Relaxed structures: La4Ni3Sb8

In La4Ni3Sb8, one Sb atom in 16 (site 3 of 3) was replaced by Ga, Cd or Pb. All runs used one cell of 30 atoms, in which the atoms and the lattice relaxed.

La4Ni3Sb8 (Fmm2), relaxed in r2SCAN:
{"group": "Fmm2", "cell": {"a": 8.83, "b": 8.83, "c": 20.072}, "sites": [["La", "8c", 0, 0.2491, 0.8799], ["La", "8d", 0.2491, 0, 0.1201], ["Ni", "4a", 0, 0, 0], ["Ni", "8b", 0.25, 0.25, 0], ["Sb", "4a", 0, 0, 0.2497], ["Sb", "4a", 0, 0, 0.7502], ["Sb", "8b", 0.25, 0.25, 0.25], ["Sb", "8c", 0, 0.2456, 0.5597], ["Sb", "8d", 0.2455, 0, 0.4404]]}

La4Ni3Sb8 (Fmm2), relaxed in PBEsol:
{"group": "Fmm2", "cell": {"a": 8.741, "b": 8.741, "c": 19.61}, "sites": [["La", "8c", 0, 0.2484, 0.8807], ["La", "8d", 0.2484, 0, 0.1193], ["Ni", "4a", 0, 0, 0], ["Ni", "8b", 0.25, 0.25, 0], ["Sb", "4a", 0, 0, 0.2499], ["Sb", "4a", 0, 0, 0.7502], ["Sb", "8b", 0.25, 0.25, 0.25], ["Sb", "8c", 0, 0.2434, 0.5617], ["Sb", "8d", 0.2433, 0, 0.4384]]}

La4Ni3Sb8 (Fmm2), relaxed in HSE06:
{"group": "Fmm2", "cell": {"a": 8.79, "b": 8.79, "c": 19.951}, "sites": [["La", "8c", 0, 0.249, 0.8804], ["La", "8d", 0.249, 0, 0.1196], ["Ni", "4a", 0, 0, 0.9999], ["Ni", "8b", 0.25, 0.25, 0], ["Sb", "4a", 0, 0, 0.2497], ["Sb", "4a", 0, 0, 0.7503], ["Sb", "8b", 0.25, 0.25, 0.25], ["Sb", "8c", 0, 0.2446, 0.5591], ["Sb", "8d", 0.2444, 0, 0.441]]}

La4Ni3Sb8 (Fmm2), relaxed in HSEsol:
{"group": "Fmm2", "cell": {"a": 8.707, "b": 8.708, "c": 19.741}, "sites": [["La", "8c", 0, 0.2489, 0.8804], ["La", "8d", 0.2489, 0, 0.1196], ["Ni", "4a", 0, 0, 0.9999], ["Ni", "8b", 0.25, 0.25, 0], ["Sb", "4a", 0, 0, 0.2497], ["Sb", "4a", 0, 0, 0.7503], ["Sb", "8b", 0.25, 0.25, 0.25], ["Sb", "8c", 0, 0.2444, 0.5592], ["Sb", "8d", 0.2442, 0, 0.4409]]}

Ga substituting for Sb (site 3 of 3) in La4Ni3Sb8 (Fmm2), 1 in 16, relaxed in r2SCAN:
30
Lattice="-6.2541 6.2541 -0.0562 -6.2145 -6.2145 0 3.1505 3.064 10.0072" pbc="T T T"
Ni -0.159 0.159 0.021
Sb -10.775 1.564 1.063
Sb -7.779 4.56 1.063
Sb -7.739 -1.601 1.161
Sb -4.613 1.525 1.161
La -4.666 4.666 2.335
La -4.638 -1.576 2.396
La -7.738 1.524 2.404
La -1.504 1.504 2.376
Sb -6.214 6.214 4.938
Sb -3.085 -3.129 5.02
Sb -6.201 -0.014 4.987
Sb -3.102 -0.007 5.003
Sb -6.215 3.13 4.971
Sb -3.108 3.108 4.973
Sb 0.007 3.102 5.003
Sb -3.13 6.215 4.971
La -1.534 -1.581 7.612
La 1.581 1.534 7.612
La -4.671 1.585 7.603
La -1.585 4.671 7.603
Sb -4.723 -1.491 8.723
Sb -7.826 1.612 8.808
Sb -1.585 1.585 8.841
Ga -4.786 4.786 8.908
Ni -6.002 3.067 9.899
Ni -3.067 6.002 9.899
Ni -3.043 -0.163 9.99
Ni 0.163 3.043 9.99
Ni -3.284 3.284 9.975

Ga substituting for Sb (site 3 of 3) in La4Ni3Sb8 (Fmm2), 1 in 16, relaxed in PBEsol:
30
Lattice="-6.1942 6.1942 -0.0583 -6.1476 -6.1476 0 3.1193 3.0283 9.7858" pbc="T T T"
Ni -0.161 0.161 0.008
Sb -10.659 1.566 1.074
Sb -7.714 4.511 1.074
Sb -7.672 -1.598 1.177
Sb -4.549 1.524 1.177
La -4.595 -1.553 2.328
La -7.659 1.511 2.328
La -1.485 1.485 2.31
La -4.628 4.628 2.264
Sb -6.157 6.157 4.828
Sb -3.051 -3.096 4.908
Sb -6.141 -0.006 4.878
Sb -3.065 -0.008 4.897
Sb -6.152 3.095 4.855
Sb -3.077 3.077 4.853
Sb 0.008 3.065 4.897
Sb -3.095 6.152 4.855
La -4.617 1.583 7.447
La -1.583 4.617 7.447
La -1.516 -1.569 7.458
La 1.569 1.516 7.458
Sb -4.687 -1.461 8.475
Sb -7.738 1.59 8.579
Sb -1.55 1.55 8.614
Ga -4.75 4.75 8.667
Ni -5.942 3.031 9.686
Ni -3.031 5.942 9.686
Ni -3.014 -0.168 9.766
Ni 0.168 3.014 9.766
Ni -3.236 3.236 9.751

Ga substituting for Sb (site 3 of 3) in La4Ni3Sb8 (Fmm2), 1 in 16, relaxed in HSE06:
30
Lattice="-6.2195 6.2195 -0.036 -6.1863 -6.1863 0 3.1202 3.0661 9.9639" pbc="T T T"
Ni -0.127 0.127 0.008
Ni -6.37 0.184 -0.013
Sb -10.717 1.574 1.068
Sb -7.761 4.531 1.068
Sb -7.72 -1.599 1.164
Sb -4.587 1.534 1.164
La -4.648 4.648 2.34
La -4.62 -1.566 2.389
La -7.697 1.511 2.402
La -1.495 1.495 2.359
Sb -6.182 6.182 4.937
Sb -6.171 -0.015 4.977
Sb -3.103 0.013 4.982
Sb -9.288 3.102 4.956
Sb -6.203 3.127 4.965
Sb -3.086 3.086 4.958
Sb -0.013 3.103 4.982
Sb -3.127 6.203 4.965
La -1.556 -1.568 7.575
La -4.654 1.583 7.58
La 1.568 1.556 7.575
La -1.583 4.654 7.58
Sb -4.718 -1.468 8.726
Sb -7.781 1.595 8.761
Sb -1.561 1.561 8.791
Ga -4.791 4.791 8.939
Ni -3.048 -0.119 9.948
Ni 0.119 3.048 9.948
Ni -6.015 3.058 9.885
Ni -3.058 6.015 9.885

Ga substituting for Sb (site 3 of 3) in La4Ni3Sb8 (Fmm2), 1 in 16, relaxed in HSEsol:
30
Lattice="-6.1628 6.1628 -0.0361 -6.1254 -6.1254 0 3.0899 3.0355 9.8631" pbc="T T T"
Ni -0.131 0.131 0.006
Ni -6.31 0.185 -0.017
Sb -10.614 1.563 1.057
Sb -7.688 4.488 1.057
Sb -7.646 -1.585 1.155
Sb -4.54 1.521 1.155
La -1.479 1.479 2.332
La -4.605 4.605 2.315
La -4.576 -1.549 2.364
La -7.622 1.497 2.372
Sb -6.113 -0.012 4.928
Sb -3.074 0.016 4.935
Sb -9.2 3.074 4.906
Sb -6.147 3.099 4.913
Sb -3.056 3.056 4.905
Sb -0.016 3.074 4.935
Sb -6.126 6.126 4.886
Sb -3.099 6.147 4.913
La -1.537 -1.55 7.502
La 1.55 1.537 7.502
La -4.611 1.578 7.507
La -1.578 4.611 7.507
Sb -4.677 -1.449 8.627
Sb -1.546 1.546 8.706
Sb -7.71 1.584 8.678
Ga -4.747 4.747 8.841
Ni -3.02 -0.123 9.848
Ni -5.954 3.03 9.785
Ni 0.123 3.02 9.848
Ni -3.03 5.954 9.785

Cd substituting for Sb (site 3 of 3) in La4Ni3Sb8 (Fmm2), 1 in 16, relaxed in r2SCAN:
30
Lattice="-6.2589 6.2589 0.0241 -6.2785 -6.2785 0 3.1207 3.1578 9.9958" pbc="T T T"
Ni -9.597 -0.089 0.034
Ni -6.189 3.318 0.034
Ni -6.03 -0.249 0.218
Sb -4.688 -4.613 1.131
Sb -1.666 -1.591 1.131
Sb -7.932 -1.551 1.165
Sb -4.727 1.653 1.165
La -4.712 -1.566 2.418
La -1.554 1.554 2.37
La -4.74 4.74 2.426
La -7.845 1.567 2.473
Sb -3.154 -3.125 5.008
Sb -6.278 0 5.011
Sb -3.133 0.023 4.994
Sb -0.013 0.013 5.013
Sb -6.271 3.139 5.037
Sb -3.142 3.142 5.022
Sb -0.023 3.133 4.994
Sb -3.139 6.271 5.037
La -1.629 -1.579 7.59
La -4.706 1.539 7.596
La 1.579 1.629 7.59
La -1.539 4.706 7.596
Sb -7.784 1.506 8.653
Sb -1.524 1.524 8.66
Sb -4.704 -1.575 8.872
Cd -4.707 4.707 9.067
Ni -3.18 0.146 9.966
Ni -9.293 3.014 10
Ni -0.146 3.18 9.966

Cd substituting for Sb (site 3 of 3) in La4Ni3Sb8 (Fmm2), 1 in 16, relaxed in PBEsol:
30
Lattice="-6.1929 6.1929 0.0208 -6.2104 -6.2104 0 3.0891 3.1214 9.7657" pbc="T T T"
Ni -9.472 -0.087 0.031
Ni -6.123 3.261 0.031
Ni -6.017 -0.193 0.136
Sb -4.622 -4.556 1.148
Sb -1.654 -1.589 1.148
Sb -7.839 -1.552 1.2
Sb -4.658 1.629 1.2
La -4.671 -1.54 2.345
La -1.533 1.533 2.299
La -4.684 4.684 2.346
La -7.75 1.54 2.376
Sb -3.116 -3.094 4.884
Sb -6.212 0.001 4.905
Sb -3.099 0.019 4.885
Sb -0.009 0.009 4.897
Sb -6.203 3.101 4.916
Sb -3.104 3.104 4.903
Sb -0.019 3.099 4.885
Sb -3.101 6.203 4.916
La -1.615 -1.574 7.431
La 1.574 1.615 7.431
La -4.647 1.541 7.454
La -1.541 4.647 7.454
Sb -7.697 1.486 8.414
Sb -1.48 1.48 8.453
Sb -4.668 -1.542 8.615
Cd -4.691 4.691 8.784
Ni -3.139 0.127 9.741
Ni -0.127 3.139 9.741
Ni -9.208 2.998 9.777

Cd substituting for Sb (site 3 of 3) in La4Ni3Sb8 (Fmm2), 1 in 16, relaxed in HSE06:
30
Lattice="-6.228 6.228 0.0036 -6.2521 -6.2521 0 3.1239 3.1283 9.9495" pbc="T T T"
Ni -9.519 -0.119 0.044
Ni -6.133 3.267 0.044
Ni -6.048 -0.204 0.194
Sb -4.642 -4.601 1.115
Sb -1.651 -1.61 1.115
Sb -7.882 -1.587 1.151
Sb -4.665 1.63 1.151
La -4.68 -1.572 2.388
La -7.802 1.549 2.437
La -1.526 1.526 2.356
La -4.708 4.708 2.39
Sb -3.134 -3.118 4.98
Sb -6.242 -0.01 4.978
Sb -3.11 0.013 4.965
Sb -0.003 0.003 4.999
Sb -6.233 3.111 5
Sb -3.118 3.118 4.989
Sb -0.013 3.11 4.965
Sb -3.111 6.233 5
La -1.632 -1.586 7.555
La -4.671 1.528 7.553
La 1.586 1.632 7.555
La -1.528 4.671 7.553
Sb -7.743 1.491 8.613
Sb -1.503 1.503 8.638
Sb -4.701 -1.551 8.833
Cd -4.722 4.722 9.001
Ni -3.139 0.095 9.909
Ni -9.277 3.024 9.91
Ni -0.095 3.139 9.909

Cd substituting for Sb (site 3 of 3) in La4Ni3Sb8 (Fmm2), 1 in 16, relaxed in HSEsol:
30
Lattice="-6.1684 6.1684 0.0079 -6.1902 -6.1902 0 3.0895 3.1007 9.8459" pbc="T T T"
Ni -9.428 -0.11 0.044
Ni -6.08 3.238 0.044
Ni -5.994 -0.196 0.172
Sb -4.596 -4.549 1.105
Sb -7.807 -1.568 1.148
Sb -1.642 -1.594 1.105
Sb -4.622 1.617 1.148
La -1.515 1.515 2.329
La -4.642 -1.548 2.364
La -7.725 1.534 2.406
La -4.664 4.664 2.363
Sb -3.104 -3.086 4.928
Sb -6.184 -0.006 4.932
Sb -3.081 0.015 4.917
Sb -0.006 0.006 4.942
Sb -6.176 3.082 4.948
Sb -3.089 3.089 4.937
Sb -0.015 3.081 4.917
Sb -3.082 6.176 4.948
La -1.61 -1.571 7.48
La -4.626 1.523 7.484
La 1.571 1.61 7.48
La -1.523 4.626 7.484
Sb -7.668 1.477 8.527
Sb -1.481 1.481 8.557
Sb -4.655 -1.535 8.733
Cd -4.677 4.677 8.911
Ni -3.114 0.1 9.809
Ni -9.186 2.996 9.821
Ni -0.1 3.114 9.809

Pb substituting for Sb (site 3 of 3) in La4Ni3Sb8 (Fmm2), 1 in 16, relaxed in r2SCAN:
30
Lattice="-6.2701 6.2701 -0.0556 -6.2557 -6.2557 0 3.1715 3.0842 10.0135" pbc="T T T"
Ni -6.223 -3.236 -0.01
Ni -9.28 -0.075 -0.03
Ni -3.019 -0.033 -0.01
Ni -6.395 0.14 -0.02
Ni -0.124 0.124 0.018
Ni -6.18 3.024 -0.03
Sb -10.847 1.55 1.094
Sb -7.806 4.591 1.094
Sb -7.781 -1.628 1.176
Sb -4.627 1.525 1.176
La -4.666 -1.589 2.381
La -7.777 1.521 2.406
La -1.516 1.516 2.388
La -4.674 4.674 2.36
Sb -6.236 6.236 4.943
Sb -6.245 -3.129 4.982
Sb -3.107 -3.148 4.995
Sb -6.229 -0.026 4.98
Sb -3.126 -0.01 4.982
Sb -6.242 3.137 4.983
Sb -3.116 3.116 5
Sb -3.137 6.242 4.983
La -1.616 -1.59 7.583
La -4.683 1.531 7.598
La 1.59 1.616 7.583
La -1.531 4.683 7.598
Pb -4.828 4.828 8.726
Sb -4.743 -1.512 8.775
Sb -7.834 1.578 8.804
Sb -1.567 1.567 8.845

Pb substituting for Sb (site 3 of 3) in La4Ni3Sb8 (Fmm2), 1 in 16, relaxed in PBEsol:
30
Lattice="-6.1861 6.1861 -0.0157 -6.207 -6.207 0 3.1157 3.0913 9.7945" pbc="T T T"
Ni -6.195 -3.101 -0.003
Ni -9.318 -0.071 0.002
Ni -6.188 -0.019 0.006
Ni -3.106 -0.012 -0.003
Ni -6.136 3.111 0.002
Ni -6.176 6.176 -0.003
Sb -7.778 -1.594 1.211
Sb -10.767 1.576 1.163
Sb -4.613 1.571 1.211
Sb -7.783 4.56 1.163
La -4.654 -1.553 2.33
La -1.521 1.521 2.321
La -4.645 4.645 2.33
La -7.719 1.512 2.361
Sb -6.199 -3.115 4.88
Sb -3.104 -3.103 4.887
Sb -6.189 -0.018 4.896
Sb -3.092 -0.008 4.88
Sb 0.006 -0.006 4.9
Sb -6.18 3.086 4.901
Sb -3.092 3.092 4.908
Sb -3.086 6.18 4.901
La -1.611 -1.577 7.438
La 1.577 1.611 7.438
La -4.628 1.511 7.458
La -1.511 4.628 7.458
Sb -7.699 1.492 8.527
Sb -4.682 -1.525 8.611
Sb -1.493 1.493 8.57
Pb -4.731 4.731 8.565

Pb substituting for Sb (site 3 of 3) in La4Ni3Sb8 (Fmm2), 1 in 16, relaxed in HSE06:
30
Lattice="-6.2304 6.2304 -0.0091 -6.2272 -6.2272 0 3.12 3.1072 9.9765" pbc="T T T"
Ni -6.204 -3.166 0
Ni -9.296 -0.075 0.014
Ni -3.061 -0.023 0
Ni -6.288 0.061 0
Ni -0.058 0.058 0.011
Ni -6.152 3.069 0.014
Sb -10.792 1.572 1.131
Sb -7.799 4.564 1.131
Sb -7.775 -1.616 1.187
Sb -4.611 1.547 1.187
La -4.649 -1.578 2.376
La -7.736 1.509 2.42
La -1.508 1.508 2.37
La -4.653 4.653 2.378
Sb -6.264 -3.076 4.975
Sb -6.195 -0.032 4.981
Sb -3.151 0.036 4.975
Sb -9.318 3.091 4.965
Sb -3.091 3.091 4.999
Sb -6.256 3.157 5.001
Sb -6.198 6.198 4.969
Sb -3.157 6.256 5.001
La -1.643 -1.558 7.568
La -4.683 1.543 7.597
La 1.558 1.643 7.568
La -1.543 4.683 7.597
Sb -4.74 -1.487 8.801
Sb -7.789 1.562 8.769
Sb -1.551 1.551 8.795
Pb -4.823 4.823 8.793

Pb substituting for Sb (site 3 of 3) in La4Ni3Sb8 (Fmm2), 1 in 16, relaxed in HSEsol:
30
Lattice="-6.1716 6.1716 -0.0169 -6.1664 -6.1664 0 3.0959 3.0705 9.8693" pbc="T T T"
Ni -6.143 -3.146 -0.003
Ni -9.196 -0.072 0.008
Ni -3.021 -0.024 -0.003
Ni -6.233 0.067 0.001
Ni -0.072 0.072 0.01
Ni -6.094 3.03 0.008
Sb -10.686 1.557 1.112
Sb -7.723 4.519 1.112
Sb -7.698 -1.605 1.171
Sb -4.561 1.532 1.171
La -1.493 1.493 2.346
La -4.611 4.611 2.347
La -4.605 -1.561 2.352
La -7.662 1.495 2.385
Sb -6.193 -3.056 4.921
Sb -6.139 -0.027 4.925
Sb -3.111 0.026 4.921
Sb -9.23 3.064 4.904
Sb -6.186 3.118 4.939
Sb -3.063 3.063 4.941
Sb -6.141 6.141 4.911
Sb -3.118 6.186 4.939
La -1.619 -1.549 7.487
La -4.632 1.53 7.511
La 1.549 1.619 7.487
La -1.53 4.632 7.511
Sb -4.697 -1.47 8.695
Sb -7.713 1.546 8.676
Sb -1.531 1.531 8.703
Pb -4.77 4.77 8.684
